Relaxed structures from a DFT study of Th at the coincidence interface of Ir(111) with TiN(001)

They can include metastable forms and reference structures, such as a clean host or a free molecule. Learned potentials proposed many of the starting structures, and made any amorphous part.

A periodic cell (Ir95N44ThTi44), relaxed in r2SCAN with the first 38 atoms held:
184
Lattice="-2.7187 9.4178 0 -10.8748 0 0 0.2571 1.3973 22.3014" pbc="T T T"
N -5.937 3.401 18.472
N -7.629 5.966 18.516
N -6.96 10.257 18.512
N -11.836 6.86 18.606
N -2.69 9.404 18.612
N -8.371 1.734 18.723
N -9.361 8.602 18.7
Ti -6.284 1.342 18.767
Ti -10.405 1.964 18.813
N -1.811 2.458 18.809
Ti -3.92 2.897 18.772
Ti -7.946 3.894 18.773
N -10.057 4.355 18.791
Ti -1.383 4.905 18.84
N -3.48 5.051 18.765
Ti -5.589 5.459 18.767
Ti -9.641 6.406 18.839
Ti -3.129 7.415 18.84
N -5.197 7.61 18.753
Ti -7.311 8.134 18.844
Ti -11.398 8.884 18.81
Ti -4.929 9.83 18.854
Ir -3.888 4.589 20.838
Ir -7.953 2.192 20.867
Ir -2.466 2.212 20.887
Ir -9.377 4.56 20.905
Ir -5.247 6.966 20.889
Ir -9.305 9.245 20.907
Ir -5.199 2.216 21.119
Ir -6.604 4.586 21.119
Ir -7.972 6.931 21.127
Ir -6.56 9.273 21.144
Ir -10.712 6.916 21.18
Ir -2.5 6.92 21.243
Ir -12.048 9.262 21.243
Ir -3.856 9.263 21.194
Ir -10.679 2.202 21.27
Ir -1.155 4.558 21.277
Ir -8.277 2.346 0.936
Ir -9.628 9.407 0.922
Ir -5.517 2.379 0.973
Ir -2.823 2.357 1.026
Ir -9.627 4.705 1.027
Ir -6.874 4.72 0.985
Ir -4.186 4.725 0.998
Ir -8.26 7.062 1.008
Ir -5.522 7.094 1.035
Ir -6.877 9.46 0.998
Ir -10.948 2.369 1.116
Ir -1.437 4.705 1.133
Ir -10.965 7.088 1.084
Ir -2.793 7.059 1.121
Ir -12.315 9.443 1.099
Ir -4.168 9.427 1.08
Ir -6.896 1.576 3.187
Ir -4.196 1.579 3.219
Ir -8.243 3.925 3.193
Ir -5.542 3.923 3.197
Ir -6.894 6.283 3.194
Ir -4.191 6.272 3.237
Ir -8.261 8.646 3.175
Ir -5.554 8.642 3.237
Ir -9.586 1.587 3.283
Ir -1.454 1.573 3.251
Ir -10.942 3.932 3.296
Ir -2.831 3.92 3.256
Ir -12.308 6.283 3.281
Ir -9.604 6.292 3.252
Ir -2.798 8.638 3.266
Ir -10.952 8.655 3.263
Ir -5.565 0.799 5.431
Ir -2.822 0.777 5.401
Ir -6.916 3.142 5.443
Ir -4.188 3.145 5.441
Ir -8.265 5.493 5.442
Ir -5.565 5.501 5.405
Ir -2.809 5.49 5.437
Ir -4.175 7.842 5.411
Ir -6.927 7.851 5.418
Ir -8.243 0.794 5.506
Ir -0.084 0.792 5.457
Ir -9.598 3.149 5.509
Ir -1.455 3.147 5.456
Ir -10.944 5.514 5.482
Ir -12.315 7.859 5.486
Ir -9.61 7.865 5.474
Ir -10.995 2.359 7.643
Ir -5.545 2.376 7.627
Ir -2.827 2.36 7.645
Ir -6.919 4.726 7.61
Ir -4.188 4.713 7.637
Ir -2.833 7.044 7.612
Ir -5.561 7.075 7.587
Ir -6.914 9.422 7.564
Ir -4.19 9.401 7.6
Ir -9.583 4.738 7.75
Ir -1.458 4.712 7.667
Ir -10.95 7.085 7.735
Ir -8.269 7.052 7.668
Ir -12.331 9.427 7.69
Ir -9.617 9.419 7.746
Ir -8.224 2.367 7.803
Ir -4.265 1.456 9.741
Ir -1.413 1.512 9.819
Ir -10.895 3.87 9.799
Ir -5.643 3.902 9.764
Ir -6.894 6.268 9.832
Ir -4.229 6.343 9.79
Ir -12.376 6.369 9.79
Ir -5.605 8.633 9.803
Ir -9.652 1.536 9.886
Ir -8.282 8.587 9.888
Ir -2.88 8.609 9.863
Ir -6.877 1.524 10.195
Ir -9.674 6.25 10.239
Ir -11.036 8.648 10.196
Ir -8.267 3.883 10.301
Th -2.845 3.874 10.305
Ti -5.152 7.676 12.109
Ti -6.777 10.127 12.21
N -6.292 1.289 12.321
Ti -8.482 1.716 12.307
Ti -5.823 3.325 12.261
Ti -10.186 4.269 12.286
Ti -7.586 6 12.305
Ti -11.859 6.849 12.287
Ti -9.348 8.567 12.265
N -11.448 8.945 12.345
Ti -2.732 9.43 12.29
N -8.025 3.859 12.386
N -9.742 6.399 12.371
N -3.754 3.031 12.505
N -1.415 4.673 12.546
N -7.217 8.085 12.524
N -10.496 2.152 12.573
Ti -1.583 2.465 12.616
N -5.517 5.609 12.576
N -3.083 7.3 12.602
N -4.767 9.814 12.578
Ti -3.506 5.376 12.667
Ti -6.304 1.278 14.442
N -5.913 3.408 14.422
Ti -8.036 3.848 14.445
N -9.37 8.551 14.441
N -6.904 10.257 14.435
N -8.382 1.694 14.464
Ti -3.831 2.903 14.486
N -10.121 4.283 14.527
Ti -5.583 5.581 14.546
N -7.654 5.982 14.452
Ti -9.734 6.406 14.47
N -11.837 6.842 14.481
Ti -7.281 8.157 14.482
Ti -11.452 8.941 14.501
N -2.682 9.415 14.509
Ti -10.467 2.081 14.596
N -1.709 2.537 14.62
Ti -1.311 4.754 14.561
N -3.448 5.151 14.623
Ti -3.074 7.361 14.601
N -5.17 7.695 14.59
Ti -4.795 9.779 14.566
Ti -5.912 3.384 16.536
N -6.301 1.273 16.576
Ti -8.38 1.712 16.593
N -3.818 2.976 16.636
N -8.031 3.838 16.581
N -5.547 5.555 16.65
Ti -7.662 6.015 16.584
N -9.737 6.424 16.613
Ti -11.803 6.852 16.617
N -7.278 8.116 16.646
Ti -9.365 8.588 16.58
N -11.456 8.988 16.625
Ti -2.698 9.389 16.639
Ti -6.918 10.227 16.587
N -10.485 2.146 16.716
Ti -1.729 2.552 16.701
Ti -10.133 4.265 16.687
N -1.334 4.689 16.722
Ti -3.444 5.127 16.654
N -3.084 7.267 16.704
Ti -5.204 7.689 16.681
N -4.818 9.809 16.693

A periodic cell (Ir95N44ThTi44), relaxed in r2SCAN with the first 38 atoms held:
184
Lattice="-2.7187 9.4178 0 -10.8748 0 0 0.2571 1.3973 22.3014" pbc="T T T"
N -5.937 3.401 18.472
N -7.629 5.966 18.516
N -6.96 10.257 18.512
N -11.836 6.86 18.606
N -2.69 9.404 18.612
N -8.371 1.734 18.723
N -9.361 8.602 18.7
Ti -6.284 1.342 18.767
Ti -10.405 1.964 18.813
N -1.811 2.458 18.809
Ti -3.92 2.897 18.772
Ti -7.946 3.894 18.773
N -10.057 4.355 18.791
Ti -1.383 4.905 18.84
N -3.48 5.051 18.765
Ti -5.589 5.459 18.767
Ti -9.641 6.406 18.839
Ti -3.129 7.415 18.84
N -5.197 7.61 18.753
Ti -7.311 8.134 18.844
Ti -11.398 8.884 18.81
Ti -4.929 9.83 18.854
Ir -3.888 4.589 20.838
Ir -7.953 2.192 20.867
Ir -2.466 2.212 20.887
Ir -9.377 4.56 20.905
Ir -5.247 6.966 20.889
Ir -9.305 9.245 20.907
Ir -5.199 2.216 21.119
Ir -6.604 4.586 21.119
Ir -7.972 6.931 21.127
Ir -6.56 9.273 21.144
Ir -10.712 6.916 21.18
Ir -2.5 6.92 21.243
Ir -12.048 9.262 21.243
Ir -3.856 9.263 21.194
Ir -10.679 2.202 21.27
Ir -1.155 4.558 21.277
Ir -8.265 2.354 0.94
Ir -9.615 9.414 0.922
Ir -5.507 2.385 0.974
Ir -2.812 2.363 1.032
Ir -9.612 4.713 1.032
Ir -6.864 4.727 0.982
Ir -4.177 4.73 1.002
Ir -8.249 7.075 1
Ir -5.513 7.101 1.029
Ir -6.866 9.469 0.999
Ir -10.936 2.382 1.112
Ir -1.424 4.71 1.129
Ir -10.949 7.095 1.077
Ir -2.779 7.062 1.117
Ir -4.156 9.434 1.081
Ir -12.303 9.453 1.094
Ir -6.88 1.583 3.193
Ir -4.183 1.588 3.223
Ir -8.229 3.934 3.206
Ir -5.533 3.936 3.203
Ir -2.819 3.933 3.247
Ir -9.585 6.304 3.245
Ir -6.87 6.306 3.171
Ir -4.175 6.288 3.237
Ir -8.244 8.656 3.189
Ir -5.533 8.655 3.233
Ir -9.568 1.573 3.256
Ir -1.441 1.588 3.251
Ir -10.927 3.948 3.298
Ir -12.31 6.309 3.26
Ir -10.936 8.654 3.264
Ir -2.789 8.655 3.265
Ir -5.546 0.813 5.444
Ir -2.797 0.806 5.412
Ir -4.174 3.157 5.429
Ir -8.228 5.51 5.432
Ir -5.533 5.517 5.408
Ir -2.786 5.514 5.425
Ir -6.891 7.883 5.417
Ir -4.154 7.854 5.415
Ir -10.941 0.81 5.463
Ir -8.225 0.804 5.51
Ir -9.581 3.142 5.476
Ir -6.904 3.152 5.462
Ir -1.422 3.17 5.455
Ir -10.956 5.53 5.484
Ir -12.301 7.883 5.49
Ir -9.603 7.857 5.494
Ir -10.995 2.327 7.646
Ir -2.798 2.365 7.615
Ir -6.767 4.707 7.601
Ir -4.149 4.733 7.613
Ir -1.509 4.726 7.629
Ir -5.531 7.092 7.592
Ir -2.801 7.085 7.632
Ir -8.196 7.19 7.637
Ir -4.189 9.393 7.607
Ir -6.863 9.505 7.605
Ir -5.506 2.387 7.657
Ir -9.552 9.426 7.737
Ir -12.335 9.469 7.713
Ir -10.963 7.176 7.846
Ir -8.151 2.325 7.884
Th -9.528 4.766 8.016
Ir -4.16 1.553 9.828
Ir -5.504 3.931 9.848
Ir -2.836 3.929 9.839
Ir -6.902 6.26 9.837
Ir -4.212 6.28 9.821
Ir -5.591 8.605 9.809
Ir -1.472 1.548 9.85
Ir -9.678 1.56 9.915
Ir -1.548 6.258 9.869
Ir -8.227 8.627 9.898
Ir -2.911 8.64 9.86
Ir -11.122 3.861 10.099
Ir -6.835 1.506 10.232
Ir -11.114 8.643 10.243
Ir -8.181 3.775 10.429
Ir -9.719 6.404 10.434
Ti -3.439 5.124 12.112
Ti -5.125 7.573 12.114
Ti -1.75 2.651 12.177
Ti -6.809 10.095 12.248
Ti -8.485 1.688 12.329
Ti -5.834 3.324 12.312
Ti -7.614 5.982 12.311
Ti -11.933 6.853 12.332
Ti -9.358 8.583 12.299
Ti -2.796 9.537 12.288
N -6.316 1.267 12.355
Ti -10.195 4.229 12.401
N -11.482 8.962 12.375
N -8.057 3.858 12.479
N -9.744 6.374 12.482
N -7.231 8.047 12.536
N -10.561 2.169 12.608
N -3.818 2.995 12.565
N -1.397 4.7 12.636
N -5.518 5.533 12.57
N -3.082 7.216 12.586
N -4.807 9.813 12.553
N -5.916 3.395 14.448
N -6.905 10.243 14.445
Ti -6.304 1.261 14.466
N -8.409 1.694 14.483
Ti -3.764 2.934 14.492
Ti -8.051 3.849 14.48
Ti -5.508 5.504 14.489
N -7.642 5.964 14.478
Ti -9.76 6.414 14.486
N -11.866 6.836 14.498
Ti -3.104 7.308 14.515
Ti -7.252 8.108 14.482
N -9.384 8.55 14.457
Ti -11.498 8.952 14.503
N -2.717 9.401 14.485
Ti -4.808 9.827 14.511
Ti -10.536 2.103 14.579
N -1.738 2.541 14.596
N -10.142 4.277 14.57
Ti -1.37 4.742 14.573
N -3.453 5.108 14.608
N -5.168 7.677 14.56
Ti -5.923 3.373 16.548
N -6.305 1.268 16.585
Ti -8.392 1.679 16.596
N -3.82 2.974 16.643
N -8.036 3.831 16.596
N -5.539 5.549 16.641
Ti -7.655 6.036 16.593
N -9.742 6.426 16.622
Ti -11.832 6.882 16.625
N -7.278 8.109 16.641
Ti -9.368 8.588 16.584
N -11.469 8.987 16.627
Ti -2.731 9.405 16.632
Ti -6.912 10.196 16.587
N -10.509 2.142 16.716
Ti -10.138 4.246 16.703
N -1.35 4.678 16.735
Ti -3.447 5.13 16.701
N -3.093 7.253 16.69
Ti -5.184 7.664 16.672
N -4.822 9.807 16.681
Ti -1.726 2.556 16.754

A periodic cell (Ir95N44ThTi44), relaxed in r2SCAN with the first 38 atoms held:
184
Lattice="-2.7187 9.4178 0 -10.8748 0 0 0.2571 1.3973 22.3014" pbc="T T T"
N -5.937 3.401 18.472
N -7.629 5.966 18.516
N -6.96 10.257 18.512
N -11.836 6.86 18.606
N -2.69 9.404 18.612
N -8.371 1.734 18.723
N -9.361 8.602 18.7
Ti -6.284 1.342 18.767
Ti -10.405 1.964 18.813
N -1.811 2.458 18.809
Ti -3.92 2.897 18.772
Ti -7.946 3.894 18.773
N -10.057 4.355 18.791
Ti -1.383 4.905 18.84
N -3.48 5.051 18.765
Ti -5.589 5.459 18.767
Ti -9.641 6.406 18.839
Ti -3.129 7.415 18.84
N -5.197 7.61 18.753
Ti -7.311 8.134 18.844
Ti -11.398 8.884 18.81
Ti -4.929 9.83 18.854
Ir -3.888 4.589 20.838
Ir -7.953 2.192 20.867
Ir -2.466 2.212 20.887
Ir -9.377 4.56 20.905
Ir -5.247 6.966 20.889
Ir -9.305 9.245 20.907
Ir -5.199 2.216 21.119
Ir -6.604 4.586 21.119
Ir -7.972 6.931 21.127
Ir -6.56 9.273 21.144
Ir -10.712 6.916 21.18
Ir -2.5 6.92 21.243
Ir -12.048 9.262 21.243
Ir -3.856 9.263 21.194
Ir -10.679 2.202 21.27
Ir -1.155 4.558 21.277
Ir -8.291 2.351 0.934
Ir -9.645 9.415 0.923
Ir -5.535 2.381 0.978
Ir -2.834 2.361 1.026
Ir -9.642 4.713 1.023
Ir -6.888 4.728 0.987
Ir -4.201 4.73 1.009
Ir -8.275 7.076 1.004
Ir -5.54 7.097 1.033
Ir -6.894 9.463 1.004
Ir -10.963 2.376 1.125
Ir -1.443 4.713 1.137
Ir -10.977 7.096 1.094
Ir -2.807 7.064 1.13
Ir -12.329 9.45 1.108
Ir -4.183 9.434 1.079
Ir -6.924 1.585 3.192
Ir -4.222 1.592 3.224
Ir -8.251 3.948 3.168
Ir -5.579 3.936 3.214
Ir -2.883 3.948 3.218
Ir -6.927 6.3 3.206
Ir -2.826 8.622 3.249
Ir -8.286 8.656 3.19
Ir -5.58 8.654 3.238
Ir -9.605 1.597 3.292
Ir -1.481 1.585 3.253
Ir -10.963 3.952 3.305
Ir -12.324 6.293 3.306
Ir -9.621 6.305 3.263
Ir -4.225 6.29 3.251
Ir -10.98 8.665 3.283
Ir -5.61 0.815 5.439
Ir -2.85 0.816 5.422
Ir -0.121 0.786 5.431
Ir -4.218 3.165 5.426
Ir -1.507 3.178 5.427
Ir -5.593 5.503 5.433
Ir -2.846 5.517 5.438
Ir -6.952 7.878 5.432
Ir -4.209 7.864 5.419
Ir -8.296 0.823 5.548
Ir -9.599 3.187 5.463
Ir -6.956 3.156 5.454
Ir -10.982 5.509 5.549
Ir -8.299 5.508 5.486
Ir -12.345 7.876 5.517
Ir -9.652 7.873 5.5
Ir -5.583 2.399 7.634
Ir -2.941 2.365 7.613
Ir -4.225 4.743 7.611
Ir -5.617 7.059 7.6
Ir -2.893 7.119 7.642
Ir -4.275 9.37 7.597
Ir -6.963 9.46 7.596
Ir -6.925 4.731 7.657
Ir -1.548 4.805 7.657
Ir -8.273 7.124 7.679
Ir -9.646 9.435 7.73
Th -10.974 2.372 7.844
Ir -10.954 7.06 7.82
Ir -12.311 9.355 7.795
Ir -9.557 4.812 7.914
Ir -8.152 2.37 8.014
Ir -4.289 1.565 9.801
Ir -5.573 3.958 9.843
Ir -2.878 3.952 9.831
Ir -4.267 6.313 9.826
Ir -5.662 8.642 9.81
Ir -6.942 6.302 9.859
Ir -1.626 6.31 9.877
Ir -8.315 8.659 9.886
Ir -2.984 8.668 9.864
Ir -1.668 1.557 10.077
Ir -11.147 4.021 10.071
Ir -9.764 1.608 10.313
Ir -6.924 1.566 10.275
Ir -8.318 3.926 10.287
Ir -9.713 6.318 10.286
Ir -11.15 8.658 10.269
Ti -3.418 5.166 12.109
Ti -5.115 7.583 12.103
Ti -6.784 10.08 12.224
Ti -1.724 2.725 12.29
Ti -5.793 3.326 12.28
Ti -7.582 5.956 12.305
Ti -11.871 6.821 12.33
Ti -9.326 8.52 12.281
Ti -2.77 9.455 12.32
N -6.256 1.246 12.381
N -10.417 2.095 12.427
N -7.996 3.851 12.408
Ti -10.105 4.259 12.376
N -9.711 6.393 12.408
N -11.416 8.92 12.383
Ti -8.346 1.72 12.45
N -7.199 8.052 12.54
N -3.768 3.013 12.551
N -1.347 4.729 12.599
N -5.485 5.53 12.566
N -3.06 7.233 12.588
N -4.771 9.753 12.558
N -5.885 3.397 14.445
N -6.874 10.242 14.443
Ti -6.24 1.24 14.466
N -8.362 1.688 14.494
N -1.692 2.547 14.539
Ti -3.753 2.953 14.491
Ti -8.006 3.861 14.491
N -10.101 4.264 14.525
Ti -5.479 5.517 14.485
N -7.616 5.96 14.462
Ti -9.733 6.408 14.498
N -11.834 6.831 14.49
Ti -3.067 7.296 14.518
Ti -7.232 8.086 14.48
N -9.348 8.534 14.464
Ti -11.457 8.936 14.496
N -2.685 9.396 14.485
Ti -4.786 9.829 14.504
Ti -10.502 2.101 14.55
Ti -1.332 4.728 14.569
N -3.422 5.113 14.597
N -5.147 7.665 14.571
Ti -5.9 3.374 16.546
N -6.287 1.265 16.584
Ti -8.377 1.696 16.577
N -3.803 2.973 16.638
N -8.02 3.834 16.596
N -5.523 5.545 16.639
Ti -7.644 6.013 16.584
N -9.729 6.42 16.621
Ti -11.812 6.861 16.62
N -7.263 8.108 16.643
Ti -9.354 8.578 16.588
N -11.451 8.98 16.622
Ti -2.708 9.409 16.621
Ti -6.89 10.196 16.587
N -10.487 2.133 16.681
Ti -1.712 2.554 16.727
Ti -10.117 4.248 16.671
N -1.334 4.68 16.723
Ti -3.433 5.129 16.697
N -3.079 7.251 16.691
Ti -5.169 7.668 16.673
N -4.807 9.806 16.673

A slab (Ir95N44ThTi44), relaxed in r2SCAN with the first 38 atoms held:
184
Lattice="-2.7187 9.4178 0 -10.8748 0 0 0 0 32.82" pbc="T T F"
N -5.937 3.401 12.62
N -4.242 0.839 12.66
N -7.629 5.966 12.664
N -11.836 6.86 12.755
N -9.361 8.602 12.848
N -13.565 9.404 12.761
Ti -6.284 1.342 12.916
N -8.371 1.734 12.872
Ti -3.92 2.897 12.92
Ti -7.946 3.894 12.921
N -10.057 4.355 12.94
N -3.48 5.051 12.913
Ti -5.589 5.459 12.915
N -5.197 7.61 12.901
Ti -2.211 0.412 13.002
Ti -10.405 1.964 12.961
N -1.811 2.458 12.957
Ti -12.258 4.905 12.988
Ti -9.641 6.406 12.987
Ti -3.129 7.415 12.988
Ti -7.311 8.134 12.992
Ti -11.398 8.884 12.959
Ir -7.953 2.192 15.015
Ir -2.466 2.212 15.036
Ir -3.888 4.589 14.987
Ir -5.247 6.966 15.037
Ir -9.377 4.56 15.053
Ir -9.305 9.245 15.056
Ir -5.199 2.216 15.267
Ir -6.604 4.586 15.267
Ir -10.712 6.916 15.329
Ir -7.972 6.931 15.275
Ir -6.56 9.273 15.293
Ir -3.856 9.263 15.343
Ir -10.679 2.202 15.418
Ir -12.03 4.558 15.425
Ir -2.5 6.92 15.391
Ir -12.048 9.262 15.391
N -2.086 0.417 6.53
N -6.295 1.273 6.502
N -10.502 2.133 6.549
N -3.809 2.983 6.518
N -8.034 3.842 6.512
N -5.547 5.549 6.509
N -9.76 6.405 6.523
N -3.078 7.261 6.537
N -7.279 8.119 6.506
N -11.489 8.98 6.527
Ti -5.92 3.413 6.643
N -12.223 4.692 6.553
Ti -4.181 0.848 6.652
Ti -8.406 1.705 6.687
Ti -1.713 2.56 6.711
Ti -10.136 4.265 6.707
Ti -3.438 5.117 6.699
Ti -7.661 5.973 6.651
Ti -11.857 6.833 6.688
Ti -5.175 7.683 6.683
Ti -9.387 8.552 6.672
Ti -13.587 9.41 6.689
N -4.192 0.842 8.61
Ti -6.299 1.265 8.639
N -5.922 3.411 8.592
Ti -8.029 3.844 8.65
Ti -5.544 5.557 8.647
N -7.652 5.979 8.61
N -11.855 6.837 8.649
Ti -7.279 8.118 8.639
N -9.381 8.546 8.644
Ti -2.093 0.408 8.669
N -8.399 1.7 8.658
Ti -10.502 2.13 8.705
N -1.718 2.553 8.704
Ti -3.814 2.981 8.655
N -10.129 4.27 8.693
Ti -12.225 4.692 8.708
N -3.446 5.125 8.681
Ti -9.751 6.415 8.663
Ti -3.083 7.265 8.683
N -5.181 7.694 8.663
Ti -11.484 8.977 8.674
N -13.584 9.404 8.651
Ti -4.188 0.826 10.709
Ti -8.388 1.713 10.732
Ti -5.921 3.412 10.676
Ti -7.658 5.995 10.711
Ti -11.841 6.852 10.745
Ti -9.365 8.565 10.72
Ti -2.724 9.401 10.749
N -2.099 0.401 10.815
N -6.306 1.269 10.757
N -10.5 2.135 10.847
Ti -1.729 2.545 10.841
N -3.814 2.978 10.778
N -8.036 3.839 10.771
Ti -10.124 4.279 10.811
Ti -3.448 5.107 10.776
N -5.541 5.549 10.769
N -9.745 6.419 10.8
N -3.091 7.263 10.819
Ti -5.192 7.667 10.751
N -7.28 8.117 10.782
N -11.469 8.982 10.799
N -12.221 4.69 10.858
Ir -6.645 1.392 17.388
Ir -8.014 3.749 17.399
Ir -5.255 3.78 17.434
Ir -3.897 1.444 17.458
Ir -1.194 1.41 17.537
Ir -2.564 3.76 17.486
Ir -9.365 6.105 17.482
Ir -6.615 6.121 17.45
Ir -3.928 6.129 17.464
Ir -10.705 8.486 17.54
Ir -7.994 8.467 17.467
Ir -5.261 8.494 17.496
Ir -9.338 1.424 17.555
Ir -10.69 3.769 17.572
Ir -12.054 6.106 17.588
Ir -2.542 8.456 17.59
Ir -10.703 0.629 19.728
Ir -7.971 0.639 19.718
Ir -5.268 0.633 19.652
Ir -2.564 0.635 19.706
Ir -9.325 2.989 19.734
Ir -6.626 2.983 19.651
Ir -3.925 2.985 19.691
Ir -1.199 2.982 19.713
Ir -10.682 5.334 19.747
Ir -7.978 5.333 19.674
Ir -5.278 5.331 19.678
Ir -2.57 5.329 19.709
Ir -9.33 7.691 19.703
Ir -6.63 7.693 19.674
Ir -3.932 7.682 19.722
Ir -12.046 7.687 19.751
Ir -10.703 2.21 21.935
Ir -7.976 2.195 21.921
Ir -5.276 2.201 21.924
Ir -2.557 2.2 21.925
Ir -12.064 4.558 21.937
Ir -6.629 4.55 21.938
Ir -3.921 4.556 21.924
Ir -10.7 6.909 21.937
Ir -7.982 6.894 21.943
Ir -5.274 6.909 21.908
Ir -2.55 6.903 21.927
Ir -12.066 9.268 21.935
Ir -9.334 9.251 21.924
Ir -6.636 9.261 21.919
Ir -3.908 9.266 21.924
Ir -9.331 4.555 21.952
Ir -9.339 1.411 24.121
Ir -6.636 1.399 24.122
Ir -3.917 1.409 24.129
Ir -1.19 1.418 24.124
Ir -10.681 3.785 24.146
Ir -5.299 3.777 24.147
Ir -2.558 3.774 24.132
Ir -12.065 6.134 24.123
Ir -3.922 6.135 24.119
Ir -7.987 8.439 24.14
Ir -10.712 8.476 24.131
Ir -5.266 8.47 24.108
Ir -2.554 8.468 24.13
Ir -7.984 3.783 24.2
Ir -9.326 6.108 24.208
Ir -6.646 6.108 24.196
Ir -10.726 0.608 26.305
Ir -5.256 0.612 26.318
Ir -2.537 0.644 26.302
Ir -8.006 0.655 26.311
Ir -9.406 2.937 26.316
Ir -6.577 2.947 26.321
Ir -3.91 2.977 26.302
Ir -1.197 2.968 26.302
Ir -10.781 5.31 26.311
Ir -5.196 5.296 26.309
Ir -2.55 5.343 26.324
Ir -12.065 7.686 26.297
Ir -3.919 7.696 26.295
Ir -9.354 7.759 26.319
Ir -6.626 7.761 26.311
Th -7.986 5.338 27.234

A slab (Ir96N44ThTi44), relaxed in r2SCAN with the first 38 atoms held:
185
Lattice="-2.7187 9.4178 0 -10.8748 0 0 0 0 32.82" pbc="T T F"
N -5.937 3.401 12.62
N -4.242 0.839 12.66
N -7.629 5.966 12.664
N -11.836 6.86 12.755
N -9.361 8.602 12.848
N -13.565 9.404 12.761
Ti -6.284 1.342 12.916
N -8.371 1.734 12.872
Ti -3.92 2.897 12.92
Ti -7.946 3.894 12.921
N -10.057 4.355 12.94
N -3.48 5.051 12.913
Ti -5.589 5.459 12.915
N -5.197 7.61 12.901
Ti -2.211 0.412 13.002
Ti -10.405 1.964 12.961
N -1.811 2.458 12.957
Ti -12.258 4.905 12.988
Ti -9.641 6.406 12.987
Ti -3.129 7.415 12.988
Ti -7.311 8.134 12.992
Ti -11.398 8.884 12.959
Ir -7.953 2.192 15.015
Ir -2.466 2.212 15.036
Ir -3.888 4.589 14.987
Ir -5.247 6.966 15.037
Ir -9.377 4.56 15.053
Ir -9.305 9.245 15.056
Ir -5.199 2.216 15.267
Ir -6.604 4.586 15.267
Ir -10.712 6.916 15.329
Ir -7.972 6.931 15.275
Ir -6.56 9.273 15.293
Ir -3.856 9.263 15.343
Ir -10.679 2.202 15.418
Ir -12.03 4.558 15.425
Ir -2.5 6.92 15.391
Ir -12.048 9.262 15.391
Th -11.457 9.003 4.443
N -2.113 0.436 6.517
N -6.274 1.291 6.5
N -3.817 2.989 6.521
N -8.03 3.862 6.499
N -1.356 4.674 6.545
N -5.542 5.54 6.512
N -9.74 6.375 6.534
N -3.101 7.238 6.537
N -7.251 8.096 6.494
N -11.491 8.974 6.514
Ti -0.158 0.058 6.632
Ti -8.404 1.888 6.632
N -10.523 2.163 6.562
Ti -5.889 3.422 6.65
Ti -11.873 6.659 6.641
Ti -9.21 8.477 6.614
Ti -4.157 0.902 6.651
Ti -1.716 2.612 6.723
Ti -10.137 4.272 6.722
Ti -3.472 5.105 6.708
Ti -7.659 5.921 6.661
Ti -5.201 7.626 6.683
N -4.194 0.846 8.611
Ti -6.329 1.232 8.618
N -5.921 3.409 8.599
N -7.65 5.974 8.619
N -11.854 6.836 8.646
Ti -7.279 8.132 8.644
N -9.382 8.543 8.64
Ti -11.491 8.977 8.618
N -13.586 9.407 8.647
Ti -2.09 0.393 8.672
N -8.405 1.696 8.656
Ti -10.496 2.091 8.71
N -1.722 2.556 8.713
Ti -3.823 2.967 8.671
Ti -8.026 3.825 8.666
N -10.131 4.27 8.702
Ti -1.358 4.705 8.727
N -3.45 5.124 8.689
Ti -5.539 5.565 8.665
Ti -9.761 6.451 8.666
Ti -3.054 7.302 8.664
N -5.18 7.687 8.665
Ti -4.189 0.828 10.708
N -6.308 1.268 10.749
Ti -8.388 1.708 10.731
Ti -5.924 3.412 10.677
Ti -7.662 5.994 10.711
Ti -11.842 6.848 10.742
Ti -5.193 7.66 10.75
Ti -9.367 8.565 10.718
Ti -2.724 9.399 10.748
N -2.1 0.4 10.812
N -10.501 2.137 10.847
Ti -1.727 2.547 10.84
N -3.815 2.978 10.783
N -8.038 3.835 10.775
Ti -10.124 4.276 10.813
Ti -3.45 5.107 10.778
N -5.543 5.548 10.775
N -9.746 6.415 10.799
N -3.093 7.26 10.813
N -7.282 8.116 10.78
N -11.469 8.981 10.786
N -12.221 4.692 10.863
Ir -6.647 1.391 17.389
Ir -8.017 3.748 17.401
Ir -5.257 3.779 17.438
Ir -3.9 1.443 17.46
Ir -1.197 1.411 17.538
Ir -2.566 3.76 17.488
Ir -9.368 6.104 17.484
Ir -6.616 6.119 17.452
Ir -3.929 6.13 17.463
Ir -10.707 8.484 17.535
Ir -7.996 8.465 17.47
Ir -5.262 8.494 17.497
Ir -9.341 1.422 17.556
Ir -10.694 3.767 17.576
Ir -12.057 6.107 17.589
Ir -2.543 8.459 17.58
Ir -10.705 0.629 19.729
Ir -7.974 0.632 19.715
Ir -5.272 0.632 19.658
Ir -2.566 0.631 19.71
Ir -9.329 2.984 19.738
Ir -6.629 2.979 19.653
Ir -3.925 2.985 19.695
Ir -1.202 2.981 19.717
Ir -10.69 5.336 19.75
Ir -7.981 5.331 19.667
Ir -5.278 5.333 19.681
Ir -2.572 5.332 19.715
Ir -12.055 7.689 19.743
Ir -9.336 7.691 19.702
Ir -6.631 7.693 19.676
Ir -3.93 7.686 19.716
Ir -10.709 2.204 21.941
Ir -7.981 2.2 21.934
Ir -5.275 2.201 21.923
Ir -2.557 2.198 21.925
Ir -6.628 4.548 21.927
Ir -12.07 4.556 21.942
Ir -9.339 4.554 21.94
Ir -3.919 4.552 21.927
Ir -10.701 6.908 21.948
Ir -7.987 6.9 21.932
Ir -5.279 6.906 21.921
Ir -2.552 6.903 21.937
Ir -12.064 9.267 21.941
Ir -9.34 9.261 21.927
Ir -6.636 9.263 21.922
Ir -3.913 9.259 21.931
Ir -9.348 1.413 24.144
Ir -6.629 1.41 24.139
Ir -3.918 1.411 24.134
Ir -1.198 1.413 24.134
Ir -10.709 3.767 24.144
Ir -7.986 3.765 24.147
Ir -5.275 3.763 24.143
Ir -2.559 3.766 24.14
Ir -12.071 6.122 24.147
Ir -9.345 6.12 24.15
Ir -6.632 6.117 24.136
Ir -3.919 6.12 24.139
Ir -10.705 8.477 24.146
Ir -7.99 8.473 24.136
Ir -5.279 8.474 24.134
Ir -2.556 8.476 24.135
Ir -10.714 0.627 26.307
Ir -7.991 0.627 26.316
Ir -5.274 0.62 26.313
Ir -2.557 0.627 26.306
Ir -9.352 2.981 26.315
Ir -6.633 2.976 26.318
Ir -3.917 2.977 26.31
Ir -1.198 2.98 26.309
Ir -10.712 5.335 26.313
Ir -7.991 5.333 26.317
Ir -5.275 5.331 26.311
Ir -2.556 5.337 26.311
Ir -12.073 7.691 26.309
Ir -9.349 7.69 26.316
Ir -6.634 7.684 26.309
Ir -3.918 7.692 26.306
